Relaxed point defects in Ba2ScPt7As3 (I-4m2)

Each is one defect in a periodic cell, named by the atoms that it adds and removes. Nearby atoms may have rearranged, and its site needn't be the most stable one. Unless it was free, the lattice is the bulk crystal's, which may come from another functional.

One Ba vacancy (As15Ba9Pt35Sc5), relaxed in r2SCAN:
64
Lattice="8.5297 4.2648 0 4.2648 -8.5297 0 19.1918 -10.6621 -14.1806" pbc="T T T"
Sc 23.438 -14.926 -14.165
Sc 27.737 -14.913 -14.155
Pt 21.329 -12.818 -14.177
Pt 25.585 -12.778 -14.16
Pt 29.815 -12.799 -14.171
Sc 23.465 -10.667 -14.162
Sc 27.724 -10.664 -14.175
Pt 25.625 -8.53 -14.17
Pt 19.183 -8.535 -12.36
Pt 25.588 -14.957 -12.321
Pt 21.321 -14.931 -12.301
Pt 19.207 -12.816 -12.336
Pt 23.432 -12.802 -12.334
Pt 27.733 -12.782 -12.315
Pt 21.32 -10.662 -12.327
Pt 25.581 -10.639 -12.306
Pt 23.467 -8.527 -12.333
Pt 25.586 -6.403 -12.301
As 25.583 -12.801 -10.955
As 17.128 -12.738 -10.917
As 21.259 -12.72 -10.917
As 17.125 -8.592 -10.918
As 21.264 -8.604 -10.931
Ba 14.891 -10.674 -9.571
Ba 23.484 -10.661 -9.572
Ba 14.931 -6.412 -9.589
Ba 19.166 -6.387 -9.59
Pt 17.051 -12.66 -8.399
Pt 17.055 -8.672 -8.414
Pt 21.346 -8.602 -8.428
Pt 17.081 -4.191 -8.428
Pt 12.79 -8.534 -8.341
As 19.251 -8.495 -7.24
As 14.986 -4.306 -7.242
As 14.912 -12.8 -7.118
As 14.942 -8.528 -7.106
As 19.16 -4.271 -7.097
Pt 18.31 -10.665 -7.029
Pt 14.932 -10.685 -5.801
Pt 10.676 -6.378 -5.812
Pt 14.957 -6.36 -5.849
Pt 19.152 -6.444 -5.839
Ba 17.122 -8.612 -4.665
Ba 12.796 -8.537 -4.668
Ba 8.467 -4.346 -4.666
Ba 12.869 -4.196 -4.665
Ba 17.006 -4.179 -4.663
As 14.956 -6.42 -3.258
As 6.377 -2.116 -3.262
As 10.703 -6.391 -3.248
As 10.62 -2.148 -3.247
As 6.405 -6.397 -3.045
Pt 12.82 -6.412 -1.875
Pt 4.271 -2.127 -1.867
Pt 8.501 -2.142 -1.873
Pt 10.665 -0.012 -1.853
Pt 6.413 -8.566 -1.816
Pt 8.581 -6.38 -1.825
Pt 10.659 -4.268 -1.84
Pt 6.386 -4.232 -1.807
Pt 12.749 -2.145 -1.823
Pt 6.399 0.002 -1.845
Pt 6.403 -6.403 0
Sc 8.52 4.24 -0.003
